Relaxed crystal structures

BAs (R3m), relaxed in r2SCAN:
{"group": "R3m", "cell": {"a": 3.371, "c": 25.01}, "sites": [["B", "3a", 0, 0, 0], ["As", "3a", 0, 0, 0.0826], ["B", "3a", 0, 0, 0.2219], ["As", "3a", 0, 0, 0.3054], ["B", "3a", 0, 0, 0.7771], ["As", "3a", 0, 0, 0.8606]]}
